Relaxed structures from a DFT study of these cases:
- bis(ethylcyclopentadienyl)ruthenium adsorbed on a full inhibitor layer of pyrrole (bound by pyrrole → C4H4N* + ½ H2; 3.9 per nm²) on bare TiN(100)
- the reaction [C4H4N]* + Ru(EtCp)2 → EtCp* + [C4H4N]Ru(EtCp)* (Ru(EtCp)2 = bis(ethylcyclopentadienyl)ruthenium) at a full inhibitor layer of pyrrole (bound by pyrrole → C4H4N* + ½ H2; 3.9 per nm²) on bare TiN(100)
- bis(ethylcyclopentadienyl)ruthenium adsorbed on a full inhibitor layer of pyrrole (bound by pyrrole → C4H4N* + ½ H2; 3.9 per nm²), less one molecule per cell, on bare TiN(100)

They can include metastable forms and reference structures, such as a clean host or a free molecule. Learned potentials proposed many of the starting structures, and made any amorphous part.

A slab (C42H46N87RuTi80), relaxed in r2SCAN+rVV10 with the first 80 atoms held:
256
Lattice="13.3585 0 0 0 13.3585 0 0 0 30" pbc="T T F"
N 0 0 6
N 6.679 0 6
Ti 4.676 0.668 6
Ti 11.355 0.668 6
N 2.672 1.336 6
N 9.351 1.336 6
Ti 0.668 2.004 6
Ti 7.347 2.004 6
N 5.343 2.672 6
N 12.023 2.672 6
Ti 3.34 3.34 6
Ti 10.019 3.34 6
N 1.336 4.008 6
N 8.015 4.008 6
Ti 6.011 4.676 6
Ti 12.691 4.676 6
N 4.008 5.343 6
N 10.687 5.343 6
Ti 2.004 6.011 6
Ti 8.683 6.011 6
N 0 6.679 6
N 6.679 6.679 6
Ti 4.676 7.347 6
Ti 11.355 7.347 6
N 2.672 8.015 6
N 9.351 8.015 6
Ti 0.668 8.683 6
Ti 7.347 8.683 6
N 5.343 9.351 6
N 12.023 9.351 6
Ti 3.34 10.019 6
Ti 10.019 10.019 6
N 1.336 10.687 6
N 8.015 10.687 6
Ti 6.011 11.355 6
Ti 12.691 11.355 6
N 4.008 12.023 6
N 10.687 12.023 6
Ti 2.004 12.691 6
Ti 8.683 12.691 6
Ti 0 0 8.112
Ti 6.679 0 8.112
N 4.676 0.668 8.112
N 11.355 0.668 8.112
Ti 2.672 1.336 8.112
Ti 9.351 1.336 8.112
N 0.668 2.004 8.112
N 7.347 2.004 8.112
Ti 5.343 2.672 8.112
Ti 12.023 2.672 8.112
N 3.34 3.34 8.112
N 10.019 3.34 8.112
Ti 1.336 4.008 8.112
Ti 8.015 4.008 8.112
N 6.011 4.676 8.112
N 12.691 4.676 8.112
Ti 4.008 5.343 8.112
Ti 10.687 5.343 8.112
N 2.004 6.011 8.112
N 8.683 6.011 8.112
Ti 0 6.679 8.112
Ti 6.679 6.679 8.112
N 4.676 7.347 8.112
N 11.355 7.347 8.112
Ti 2.672 8.015 8.112
Ti 9.351 8.015 8.112
N 0.668 8.683 8.112
N 7.347 8.683 8.112
Ti 5.343 9.351 8.112
Ti 12.023 9.351 8.112
N 3.34 10.019 8.112
N 10.019 10.019 8.112
Ti 1.336 10.687 8.112
Ti 8.015 10.687 8.112
N 6.011 11.355 8.112
N 12.691 11.355 8.112
Ti 4.008 12.023 8.112
Ti 10.687 12.023 8.112
N 2.004 12.691 8.112
N 8.683 12.691 8.112
Ti 4.691 0.694 10.238
Ti 11.34 0.667 10.232
N 2.672 1.327 10.244
Ti 0.663 1.984 10.223
Ti 7.352 1.993 10.237
N 12.019 2.675 10.24
Ti 3.341 3.333 10.217
Ti 10.001 3.325 10.223
N 1.329 4.005 10.247
Ti 6.006 4.631 10.235
Ti 12.682 4.696 10.217
N 4.01 5.346 10.242
N 10.685 5.344 10.243
Ti 1.989 6.014 10.196
Ti 8.697 6.027 10.194
N 6.678 6.671 10.238
Ti 11.366 7.344 10.216
Ti 4.686 7.377 10.222
N 2.674 8.012 10.243
Ti 0.68 8.697 10.239
Ti 7.353 8.699 10.244
N 12.025 9.363 10.246
Ti 3.334 10.017 10.228
Ti 9.994 10.014 10.234
Ti 12.721 11.385 10.229
Ti 1.979 12.67 10.228
Ti 8.678 12.703 10.247
N 13.353 0.008 10.256
N 9.347 1.334 10.263
N 5.344 2.665 10.256
N 8.012 4.007 10.25
N 0.003 6.689 10.256
N 9.356 8.017 10.255
N 5.344 9.348 10.265
N 1.338 10.685 10.257
N 8.021 10.692 10.271
Ti 6.029 11.309 10.255
N 4.014 12.024 10.251
N 10.688 12.02 10.255
N 6.675 13.344 10.259
Ti 2.675 1.348 12.243
Ti 12.005 2.672 12.234
Ti 4 5.326 12.238
N 2.028 5.992 12.227
N 8.673 5.992 12.217
Ti 6.687 6.667 12.229
Ti 12.032 9.362 12.232
Ti 4.01 12.006 12.236
N 11.333 0.681 12.332
N 0.67 2.03 12.309
N 7.343 1.999 12.347
N 3.312 3.346 12.307
N 10.023 3.361 12.304
Ti 1.324 4.028 12.288
Ti 8.016 4.016 12.274
N 12.652 4.676 12.298
Ti 10.676 5.351 12.31
N 4.673 7.316 12.307
N 11.392 7.374 12.302
Ti 2.67 8.002 12.255
N 3.341 10.014 12.309
N 10.043 10.009 12.321
Ti 10.685 12.045 12.257
N 2.02 12.695 12.329
Ti 6.684 13.346 12.269
N 4.671 0.649 12.357
N 6.009 4.677 12.368
Ti 0.006 6.681 12.398
Ti 9.375 7.997 12.364
N 0.672 8.686 12.364
N 7.357 8.659 12.354
Ti 8.044 10.657 12.383
N 6.006 11.339 12.394
N 12.68 11.369 12.354
N 8.688 12.695 12.365
Ti 0.015 0.03 12.458
Ti 9.337 1.355 12.508
Ti 5.33 2.669 12.451
Ti 5.329 9.318 12.481
Ti 1.336 10.696 12.495
N 0.058 0.333 14.463
N 9.34 1.673 14.529
N 5.065 2.685 14.498
N 0.509 6.31 14.463
N 9.421 7.298 14.481
N 5.09 9.023 14.517
N 1.4 10.75 14.523
C 10.322 6.209 14.604
H 7.669 9.726 14.584
H 1.175 2.138 14.724
H 13.093 4.313 14.68
C 0.607 4.947 14.727
H 11.383 6.404 14.688
H 5.288 6.897 14.692
H 7.291 7.373 14.73
H 10.507 9.411 14.742
H 2.62 12.482 14.837
H 4.335 0.711 14.873
H 11.436 1.442 14.887
H 5.592 4.703 14.911
C 1.705 6.841 14.878
C 8.195 6.791 14.901
H 1.886 7.911 14.853
C 8.469 10.397 14.917
H 6.209 11.864 14.866
H 7.29 2.127 14.976
C 9.64 5.074 15.045
H 0.123 9.111 15.047
H 12.298 11.975 14.997
H 7.075 0.034 15.102
H 4.556 10.99 15.147
C 0.603 1.362 15.202
C 8.289 5.407 15.18
C 5.13 7.829 15.21
C 4.505 1.698 15.277
C 10.484 1.747 15.289
C 8.299 2.062 15.348
C 5.195 3.785 15.31
H 10.093 4.124 15.295
C 1.845 4.639 15.28
C 9.823 10.009 15.335
C 2.104 11.65 15.293
C 12.755 12.884 15.346
C 2.546 5.857 15.373
C 0.745 9.918 15.406
C 4.733 9.973 15.441
C 8.201 11.651 15.523
C 6.911 12.386 15.512
H 2.184 3.682 15.648
H 7.515 4.766 15.567
H 3.517 6.005 15.802
C 10.318 11.093 16.116
C 9.353 12.08 16.216
H 12.15 7.734 16.384
Ru 8.944 8.353 16.421
C 0.294 1.197 16.536
C 4.831 8.029 16.538
C 12.869 0.021 16.627
C 10.176 2.141 16.576
C 4.305 2.158 16.564
C 8.773 2.338 16.614
C 4.754 3.498 16.587
H 11.307 11.109 16.552
C 1.919 11.388 16.627
C 4.567 9.412 16.686
C 1.048 10.272 16.703
H 9.443 13.016 16.749
C 6.331 12.54 16.92
H 5.319 12.942 16.889
H 0.596 1.847 17.343
H 4.765 7.271 17.304
H 3.886 1.595 17.384
H 10.882 2.254 17.384
H 4.737 4.176 17.428
C 12.326 7.403 17.408
H 6.301 11.568 17.414
H 2.335 11.949 17.449
H 8.173 2.658 17.454
H 12.059 6.345 17.462
H 12.445 12.95 17.521
H 6.947 13.219 17.511
H 0.036 7.485 17.607
H 0.686 9.791 17.599
H 4.242 9.925 17.577
H 9.735 5.938 17.736
H 7.112 6.503 17.756
C 9.301 6.905 17.943
C 7.91 7.199 17.964
C 10.034 8.122 18.208
C 7.76 8.601 18.199
H 6.823 9.138 18.194
H 11.791 9.296 18.297
C 11.512 8.243 18.385
C 9.053 9.167 18.387
H 9.266 10.21 18.571
H 11.747 7.945 19.415

A slab (C38H42N86RuTi80), relaxed in r2SCAN+rVV10 with the first 80 atoms held:
247
Lattice="13.3585 0 0 0 13.3585 0 0 0 27.5" pbc="T T F"
N 0 0 6
N 6.679 0 6
Ti 4.676 0.668 6
Ti 11.355 0.668 6
N 2.672 1.336 6
N 9.351 1.336 6
Ti 0.668 2.004 6
Ti 7.347 2.004 6
N 5.343 2.672 6
N 12.023 2.672 6
Ti 3.34 3.34 6
Ti 10.019 3.34 6
N 1.336 4.008 6
N 8.015 4.008 6
Ti 6.011 4.676 6
Ti 12.691 4.676 6
N 4.008 5.343 6
N 10.687 5.343 6
Ti 2.004 6.011 6
Ti 8.683 6.011 6
N 0 6.679 6
N 6.679 6.679 6
Ti 4.676 7.347 6
Ti 11.355 7.347 6
N 2.672 8.015 6
N 9.351 8.015 6
Ti 0.668 8.683 6
Ti 7.347 8.683 6
N 5.343 9.351 6
N 12.023 9.351 6
Ti 3.34 10.019 6
Ti 10.019 10.019 6
N 1.336 10.687 6
N 8.015 10.687 6
Ti 6.011 11.355 6
Ti 12.691 11.355 6
N 4.008 12.023 6
N 10.687 12.023 6
Ti 2.004 12.691 6
Ti 8.683 12.691 6
Ti 0 0 8.112
Ti 6.679 0 8.112
N 4.676 0.668 8.112
N 11.355 0.668 8.112
Ti 2.672 1.336 8.112
Ti 9.351 1.336 8.112
N 0.668 2.004 8.112
N 7.347 2.004 8.112
Ti 5.343 2.672 8.112
Ti 12.023 2.672 8.112
N 3.34 3.34 8.112
N 10.019 3.34 8.112
Ti 1.336 4.008 8.112
Ti 8.015 4.008 8.112
N 6.011 4.676 8.112
N 12.691 4.676 8.112
Ti 4.008 5.343 8.112
Ti 10.687 5.343 8.112
N 2.004 6.011 8.112
N 8.683 6.011 8.112
Ti 0 6.679 8.112
Ti 6.679 6.679 8.112
N 4.676 7.347 8.112
N 11.355 7.347 8.112
Ti 2.672 8.015 8.112
Ti 9.351 8.015 8.112
N 0.668 8.683 8.112
N 7.347 8.683 8.112
Ti 5.343 9.351 8.112
Ti 12.023 9.351 8.112
N 3.34 10.019 8.112
N 10.019 10.019 8.112
Ti 1.336 10.687 8.112
Ti 8.015 10.687 8.112
N 6.011 11.355 8.112
N 12.691 11.355 8.112
Ti 4.008 12.023 8.112
Ti 10.687 12.023 8.112
N 2.004 12.691 8.112
N 8.683 12.691 8.112
N -0.001 0.006 10.238
Ti 4.687 0.701 10.235
Ti 11.344 0.672 10.223
N 2.671 1.333 10.248
Ti 0.67 2.02 10.235
Ti 7.347 2 10.228
N 12.024 2.676 10.245
Ti 3.348 3.337 10.221
Ti 10.014 3.319 10.227
N 1.339 4.013 10.25
N 8.019 4.012 10.248
Ti 6.006 4.641 10.227
Ti 12.696 4.691 10.215
N 10.685 5.339 10.242
N 4.014 5.352 10.247
Ti 1.994 6.009 10.201
Ti 8.691 6.04 10.225
N 6.677 6.671 10.246
Ti 4.69 7.386 10.237
Ti 11.348 7.351 10.227
Ti 0.668 8.689 10.237
Ti 7.36 8.676 10.227
Ti 3.321 10.022 10.231
Ti 10.011 9.998 10.231
N 8.014 10.686 10.249
Ti 5.997 11.316 10.237
Ti 12.705 11.352 10.233
N 4.01 12.03 10.248
Ti 1.999 12.669 10.224
Ti 8.688 12.704 10.2
N 6.675 13.347 10.249
N 9.347 1.334 10.257
N 5.346 2.67 10.255
N 13.356 6.686 10.26
N 2.672 8.014 10.251
N 9.354 8.015 10.26
N 5.341 9.351 10.256
N 12.022 9.353 10.252
N 1.332 10.685 10.259
N 10.688 12.017 10.253
Ti 0.014 0.008 12.238
Ti 2.672 1.36 12.246
Ti 8.013 3.992 12.24
Ti 4.014 5.337 12.244
Ti 10.683 5.34 12.244
N 2.049 6.019 12.224
Ti 6.689 6.683 12.239
Ti 3.998 12.022 12.241
N 8.663 12.652 12.23
N 11.374 0.684 12.312
N 7.356 2 12.338
Ti 12.018 2.676 12.263
N 3.328 3.352 12.326
Ti 1.34 4.033 12.308
N 12.667 4.673 12.292
N 11.366 7.336 12.339
Ti 2.665 8.009 12.263
N 0.657 8.669 12.332
N 7.364 8.671 12.334
Ti 12.019 9.352 12.26
N 3.32 10.026 12.337
N 10.021 10.036 12.332
Ti 8.017 10.672 12.254
N 12.676 11.368 12.342
Ti 10.662 12.039 12.292
N 2.009 12.708 12.345
Ti 6.695 13.353 12.257
N 4.675 0.66 12.363
Ti 9.363 1.335 12.395
N 0.672 2.022 12.363
N 10.01 3.335 12.363
N 6.02 4.682 12.356
N 8.679 5.996 12.357
Ti 13.349 6.66 12.404
N 4.677 7.339 12.357
N 6.01 11.357 12.358
Ti 5.344 2.669 12.457
Ti 9.368 8.009 12.494
Ti 5.337 9.352 12.458
Ti 1.311 10.697 12.485
N 9.344 0.674 14.426
N 0.497 6.228 14.416
N 5.24 2.711 14.517
H 0.269 4.095 14.517
N 9.563 8.079 14.515
N 5.332 9.345 14.501
N 1.118 10.699 14.513
H 0.32 0.775 14.57
C 0.955 4.93 14.613
H 11.261 13.075 14.603
H 11.045 2.164 14.674
C 10.188 12.97 14.712
H 11.666 7.737 14.818
H 12.351 10.818 14.807
C 8.125 0.325 14.935
H 4.289 0.832 14.91
H 7.293 1.021 14.895
H 6.056 4.644 14.944
H 10.416 4.809 14.882
H 5 7.277 14.904
H 5.665 11.411 14.904
C 1.432 7.042 14.986
H 1.299 8.118 15.001
H 7.54 8.551 15.038
H 3.181 10.5 15.053
C 4.61 1.781 15.314
C 11.534 2.886 15.316
C 5.55 3.774 15.336
C 2.157 4.941 15.318
C 10.732 8.06 15.252
C 5.159 8.257 15.324
C 5.514 10.43 15.325
C 13.322 10.724 15.269
C 8.556 8.445 15.381
C 2.165 10.587 15.401
C 9.504 11.97 15.399
C 0.811 0.856 15.55
H 1.587 1.623 15.452
C 11.161 4.269 15.459
C 8.181 12.428 15.541
C 2.465 6.292 15.553
H 2.71 4.078 15.662
H 9.915 11.047 15.786
H 1.278 13.255 15.778
H 3.294 6.687 16.115
H 7.389 11.923 16.067
C 12.478 2.565 16.357
H 12.359 0.453 16.607
C 13.124 1.234 16.595
C 4.529 2.242 16.616
C 5.134 3.521 16.629
C 11.894 4.811 16.558
C 10.462 8.399 16.563
C 5.232 8.643 16.647
C 9.068 8.637 16.648
C 5.455 10.041 16.648
C 0.274 10.631 16.609
H 7.738 2.934 16.711
C 1.687 10.55 16.695
H 11.845 5.834 16.895
C 12.703 3.767 17.1
Ru 10.598 3.216 17.262
H 11.188 8.456 17.362
H 12.924 10.625 17.424
H 9.068 0.723 17.473
H 4.099 1.713 17.452
C 8.46 2.873 17.51
H 5.265 4.172 17.48
H 5.143 7.998 17.508
H 8.499 8.921 17.52
H 5.553 10.685 17.509
H 0.221 1.234 17.589
H 2.289 10.459 17.586
C 9.16 1.699 17.926
H 0.02 3.863 17.937
H 11.275 13.026 18.243
H 8.536 4.974 18.287
C 8.87 3.95 18.354
C 10.007 2.035 19.024
C 9.832 3.435 19.278
H 9.913 12.579 19.266
C 10.905 13.036 19.269
C 10.855 1.094 19.828
H 11.866 1.502 19.917
H 11.562 12.406 19.871
H 10.339 4.001 20.047
H 10.455 1.063 20.848

A slab (C38H42N86RuTi80), relaxed in r2SCAN+rVV10 with the first 80 atoms held:
247
Lattice="13.3585 0 0 0 13.3585 0 0 0 27.5" pbc="T T F"
N 0 0 6
N 6.679 0 6
Ti 4.676 0.668 6
Ti 11.355 0.668 6
N 2.672 1.336 6
N 9.351 1.336 6
Ti 0.668 2.004 6
Ti 7.347 2.004 6
N 5.343 2.672 6
N 12.023 2.672 6
Ti 3.34 3.34 6
Ti 10.019 3.34 6
N 1.336 4.008 6
N 8.015 4.008 6
Ti 6.011 4.676 6
Ti 12.691 4.676 6
N 4.008 5.343 6
N 10.687 5.343 6
Ti 2.004 6.011 6
Ti 8.683 6.011 6
N 0 6.679 6
N 6.679 6.679 6
Ti 4.676 7.347 6
Ti 11.355 7.347 6
N 2.672 8.015 6
N 9.351 8.015 6
Ti 0.668 8.683 6
Ti 7.347 8.683 6
N 5.343 9.351 6
N 12.023 9.351 6
Ti 3.34 10.019 6
Ti 10.019 10.019 6
N 1.336 10.687 6
N 8.015 10.687 6
Ti 6.011 11.355 6
Ti 12.691 11.355 6
N 4.008 12.023 6
N 10.687 12.023 6
Ti 2.004 12.691 6
Ti 8.683 12.691 6
Ti 0 0 8.112
Ti 6.679 0 8.112
N 4.676 0.668 8.112
N 11.355 0.668 8.112
Ti 2.672 1.336 8.112
Ti 9.351 1.336 8.112
N 0.668 2.004 8.112
N 7.347 2.004 8.112
Ti 5.343 2.672 8.112
Ti 12.023 2.672 8.112
N 3.34 3.34 8.112
N 10.019 3.34 8.112
Ti 1.336 4.008 8.112
Ti 8.015 4.008 8.112
N 6.011 4.676 8.112
N 12.691 4.676 8.112
Ti 4.008 5.343 8.112
Ti 10.687 5.343 8.112
N 2.004 6.011 8.112
N 8.683 6.011 8.112
Ti 0 6.679 8.112
Ti 6.679 6.679 8.112
N 4.676 7.347 8.112
N 11.355 7.347 8.112
Ti 2.672 8.015 8.112
Ti 9.351 8.015 8.112
N 0.668 8.683 8.112
N 7.347 8.683 8.112
Ti 5.343 9.351 8.112
Ti 12.023 9.351 8.112
N 3.34 10.019 8.112
N 10.019 10.019 8.112
Ti 1.336 10.687 8.112
Ti 8.015 10.687 8.112
N 6.011 11.355 8.112
N 12.691 11.355 8.112
Ti 4.008 12.023 8.112
Ti 10.687 12.023 8.112
N 2.004 12.691 8.112
N 8.683 12.691 8.112
N -0.001 0.006 10.24
Ti 4.687 0.701 10.232
Ti 11.342 0.669 10.219
N 2.671 1.332 10.248
Ti 0.674 2.02 10.234
Ti 7.348 2 10.229
N 12.024 2.676 10.242
Ti 3.349 3.337 10.22
Ti 10.011 3.323 10.226
N 1.339 4.013 10.25
N 8.018 4.012 10.249
Ti 6.007 4.64 10.229
Ti 12.695 4.695 10.214
N 10.685 5.34 10.245
N 4.015 5.351 10.247
Ti 1.995 6.007 10.201
Ti 8.693 6.039 10.229
N 6.678 6.671 10.247
Ti 11.347 7.349 10.231
Ti 4.69 7.385 10.236
Ti 0.668 8.688 10.238
Ti 7.359 8.676 10.228
Ti 3.32 10.022 10.231
Ti 10.012 10 10.232
N 8.013 10.686 10.25
Ti 5.997 11.316 10.237
Ti 12.705 11.351 10.23
N 4.01 12.029 10.247
Ti 1.999 12.668 10.224
Ti 8.688 12.704 10.198
N 6.675 13.347 10.249
N 9.348 1.335 10.257
N 5.347 2.67 10.255
N 13.357 6.687 10.262
N 2.672 8.014 10.25
N 9.354 8.015 10.26
N 5.341 9.351 10.256
N 12.022 9.352 10.252
N 1.332 10.684 10.259
N 10.688 12.017 10.251
Ti 0.011 0.009 12.236
Ti 2.671 1.358 12.248
Ti 12.018 2.677 12.245
Ti 8.013 3.992 12.243
Ti 4.014 5.335 12.244
N 2.052 6.015 12.221
Ti 6.688 6.682 12.241
Ti 3.999 12.021 12.239
N 8.665 12.657 12.225
N 11.376 0.688 12.309
N 7.356 1.999 12.34
N 3.328 3.351 12.324
Ti 1.34 4.03 12.311
N 12.667 4.672 12.291
Ti 10.685 5.339 12.258
N 11.367 7.337 12.346
Ti 2.666 8.009 12.261
N 0.659 8.668 12.336
N 7.36 8.673 12.335
Ti 12.019 9.352 12.261
N 3.318 10.026 12.335
N 10.021 10.038 12.327
Ti 8.017 10.675 12.257
N 12.675 11.37 12.339
Ti 10.661 12.038 12.293
N 2.009 12.708 12.348
Ti 6.696 13.352 12.258
N 4.675 0.657 12.353
Ti 9.365 1.334 12.394
N 0.671 2.018 12.376
N 10.01 3.333 12.357
N 6.019 4.679 12.365
N 8.679 5.997 12.362
Ti 13.35 6.661 12.406
N 4.677 7.338 12.355
N 6.01 11.356 12.36
Ti 5.343 2.662 12.458
Ti 9.366 8.012 12.488
Ti 5.338 9.351 12.459
Ti 1.311 10.698 12.486
N 9.354 0.678 14.438
N 0.532 6.221 14.411
N 5.21 2.639 14.514
H 0.221 4.1 14.529
N 9.543 8.116 14.513
N 5.309 9.34 14.501
N 1.107 10.71 14.51
C 0.942 4.906 14.61
H 11.271 13.078 14.604
C 10.197 12.96 14.682
H 4.153 0.8 14.841
H 13.243 1.097 14.778
H 10.555 2.586 14.842
H 10.311 5.325 14.808
H 11.669 7.991 14.803
H 12.339 10.811 14.799
C 8.129 0.299 14.914
H 7.295 0.996 14.899
H 4.982 7.271 14.895
H 5.616 11.408 14.913
H 6.131 4.505 15.008
C 1.495 7 14.979
H 1.403 8.081 14.99
H 7.487 8.394 15.047
H 3.17 10.525 15.055
C 10.711 8.235 15.238
C 4.515 1.722 15.274
C 2.145 4.875 15.313
C 5.13 8.25 15.321
C 5.475 10.424 15.33
C 13.308 10.713 15.262
C 9.504 11.922 15.299
C 11.135 3.293 15.418
C 5.575 3.652 15.371
C 11.006 4.728 15.399
C 8.51 8.387 15.384
C 2.152 10.597 15.4
C 8.177 12.369 15.445
C 2.501 6.214 15.545
H 2.671 3.994 15.657
H 9.913 10.984 15.652
C 0.285 1.098 15.802
H 1.144 1.776 15.805
H 7.385 11.835 15.94
H 0.632 0.088 16.036
H 3.345 6.575 16.107
C 11.85 5.257 16.426
C 12.055 2.938 16.467
C 10.419 8.561 16.548
C 4.447 2.145 16.588
C 5.187 8.634 16.645
C 9.009 8.65 16.643
C 0.258 10.605 16.602
C 5.129 3.383 16.651
H 11.974 6.301 16.661
C 5.404 10.032 16.651
C 1.671 10.538 16.692
H 11.727 0.85 16.753
C 12.556 1.562 16.777
C 12.492 4.159 17.073
H 7.711 5.22 17.057
H 7.81 2.53 17.224
Ru 10.337 4.005 17.322
H 11.141 8.698 17.339
H 9.649 0.579 17.399
H 3.973 1.616 17.402
H 12.906 10.59 17.415
H 5.29 3.996 17.525
H 5.089 7.986 17.504
H 8.419 8.89 17.515
H 5.488 10.677 17.514
H 2.27 10.443 17.584
H 12.952 1.546 17.797
C 8.366 3.219 17.843
C 8.303 4.645 17.754
H 13.199 4.233 17.887
H 8.142 0.341 18.27
C 9.226 0.392 18.387
C 9.192 5.188 18.731
H 9.57 12.772 18.726
C 9.293 2.866 18.877
H 9.388 6.238 18.891
C 9.624 1.489 19.363
C 9.804 4.093 19.418
H 10.697 1.438 19.574
H 10.537 4.169 20.208
H 9.12 1.326 20.324

A slab (C24H24N86Ti80), relaxed in r2SCAN+rVV10 with the first 80 atoms held:
214
Lattice="13.3585 0 0 0 13.3585 0 0 0 25" pbc="T T F"
N 0 0 6
N 6.679 0 6
Ti 4.676 0.668 6
Ti 11.355 0.668 6
N 2.672 1.336 6
N 9.351 1.336 6
Ti 0.668 2.004 6
Ti 7.347 2.004 6
N 5.343 2.672 6
N 12.023 2.672 6
Ti 3.34 3.34 6
Ti 10.019 3.34 6
N 1.336 4.008 6
N 8.015 4.008 6
Ti 6.011 4.676 6
Ti 12.691 4.676 6
N 4.008 5.343 6
N 10.687 5.343 6
Ti 2.004 6.011 6
Ti 8.683 6.011 6
N 0 6.679 6
N 6.679 6.679 6
Ti 4.676 7.347 6
Ti 11.355 7.347 6
N 2.672 8.015 6
N 9.351 8.015 6
Ti 0.668 8.683 6
Ti 7.347 8.683 6
N 5.343 9.351 6
N 12.023 9.351 6
Ti 3.34 10.019 6
Ti 10.019 10.019 6
N 1.336 10.687 6
N 8.015 10.687 6
Ti 6.011 11.355 6
Ti 12.691 11.355 6
N 4.008 12.023 6
N 10.687 12.023 6
Ti 2.004 12.691 6
Ti 8.683 12.691 6
Ti 0 0 8.112
Ti 6.679 0 8.112
N 4.676 0.668 8.112
N 11.355 0.668 8.112
Ti 2.672 1.336 8.112
Ti 9.351 1.336 8.112
N 0.668 2.004 8.112
N 7.347 2.004 8.112
Ti 5.343 2.672 8.112
Ti 12.023 2.672 8.112
N 3.34 3.34 8.112
N 10.019 3.34 8.112
Ti 1.336 4.008 8.112
Ti 8.015 4.008 8.112
N 6.011 4.676 8.112
N 12.691 4.676 8.112
Ti 4.008 5.343 8.112
Ti 10.687 5.343 8.112
N 2.004 6.011 8.112
N 8.683 6.011 8.112
Ti 0 6.679 8.112
Ti 6.679 6.679 8.112
N 4.676 7.347 8.112
N 11.355 7.347 8.112
Ti 2.672 8.015 8.112
Ti 9.351 8.015 8.112
N 0.668 8.683 8.112
N 7.347 8.683 8.112
Ti 5.343 9.351 8.112
Ti 12.023 9.351 8.112
N 3.34 10.019 8.112
N 10.019 10.019 8.112
Ti 1.336 10.687 8.112
Ti 8.015 10.687 8.112
N 6.011 11.355 8.112
N 12.691 11.355 8.112
Ti 4.008 12.023 8.112
Ti 10.687 12.023 8.112
N 2.004 12.691 8.112
N 8.683 12.691 8.112
N 0 0.004 10.237
Ti 4.687 0.704 10.233
Ti 11.337 0.664 10.211
N 2.672 1.331 10.248
Ti 0.68 2.019 10.233
Ti 7.351 2 10.229
N 12.025 2.676 10.234
Ti 3.346 3.338 10.222
Ti 10.006 3.319 10.221
N 8.017 4.014 10.247
Ti 6.006 4.639 10.229
Ti 12.7 4.697 10.21
N 10.683 5.34 10.24
N 4.013 5.352 10.248
Ti 1.993 6.006 10.206
Ti 8.687 6.042 10.22
N 6.675 6.672 10.246
Ti 4.689 7.385 10.237
Ti 11.348 7.356 10.226
Ti 0.667 8.685 10.239
Ti 7.359 8.678 10.227
Ti 3.32 10.02 10.231
Ti 10.011 10.004 10.232
Ti 5.997 11.316 10.237
Ti 12.704 11.346 10.231
N 4.011 12.029 10.248
Ti 2.002 12.666 10.221
Ti 8.69 12.708 10.206
N 6.676 13.348 10.25
N 9.348 1.335 10.26
N 5.347 2.67 10.255
N 1.339 4.012 10.252
N 13.355 6.687 10.262
N 2.671 8.012 10.252
N 9.354 8.017 10.258
N 5.341 9.351 10.256
N 12.021 9.352 10.254
N 1.332 10.682 10.258
N 8.014 10.689 10.251
N 10.688 12.016 10.255
Ti 0.013 0.002 12.225
Ti 2.671 1.358 12.247
Ti 12.024 2.671 12.217
Ti 8.013 3.992 12.24
Ti 4.013 5.334 12.245
Ti 10.675 5.346 12.23
N 2.04 6.01 12.243
Ti 6.687 6.683 12.24
Ti 4 12.021 12.24
N 8.665 12.662 12.248
Ti 6.698 -0.001 12.255
N 11.381 0.689 12.296
N 7.361 2.002 12.338
N 3.327 3.35 12.327
Ti 1.337 4.031 12.312
N 12.658 4.668 12.296
N 8.678 5.998 12.35
N 11.361 7.336 12.336
Ti 2.663 8.006 12.264
N 0.657 8.665 12.333
N 7.363 8.673 12.332
Ti 12.02 9.352 12.265
N 3.32 10.025 12.334
N 10.021 10.04 12.331
Ti 8.017 10.675 12.256
N 12.679 11.369 12.343
Ti 10.66 12.043 12.303
N 2.009 12.706 12.344
N 4.675 0.659 12.355
Ti 9.377 1.345 12.42
N 0.666 2.011 12.392
N 10.021 3.34 12.373
N 6.019 4.681 12.361
Ti 13.347 6.654 12.412
N 4.676 7.339 12.356
N 6.011 11.358 12.358
Ti 5.343 2.667 12.465
Ti 9.364 8.012 12.498
Ti 5.338 9.352 12.46
Ti 1.316 10.694 12.492
N 0.444 6.214 14.444
N 9.433 0.743 14.45
N 5.246 2.662 14.51
N 9.552 8.09 14.506
N 5.343 9.349 14.498
N 1.144 10.679 14.506
H 0.136 4.09 14.589
H 11.331 13.102 14.61
C 0.849 4.9 14.675
C 10.256 13.008 14.702
H 11.638 7.662 14.827
H 12.382 10.846 14.814
H 4.201 0.823 14.87
H 4.966 7.288 14.898
H 5.729 11.408 14.908
C 8.217 0.417 14.985
H 7.396 1.126 14.96
H 6.189 4.527 14.979
C 1.418 7 14.987
H 1.33 8.08 14.977
H 7.548 8.651 15.013
H 3.205 10.409 15.029
C 4.582 1.741 15.294
C 10.716 8.027 15.252
C 5.147 8.263 15.32
C 5.554 10.429 15.325
C 13.35 10.706 15.269
C 5.648 3.672 15.356
C 2.061 4.881 15.366
C 8.557 8.512 15.362
C 2.191 10.499 15.385
C 9.558 12.02 15.39
C 2.428 6.225 15.556
C 8.25 12.51 15.566
H 2.586 4.006 15.726
H 9.954 11.084 15.761
H 3.282 6.597 16.096
H 7.453 12.017 16.098
C 4.57 2.158 16.611
C 10.453 8.391 16.556
C 5.232 8.645 16.642
C 9.072 8.696 16.629
C 5.488 10.037 16.646
C 0.306 10.545 16.601
C 5.259 3.394 16.651
C 1.716 10.419 16.676
H 4.13 1.627 17.441
H 11.174 8.413 17.359
H 12.961 10.527 17.419
H 5.455 4.004 17.519
H 5.131 8 17.502
H 8.512 9.012 17.495
H 5.603 10.676 17.509
H 2.317 10.277 17.561
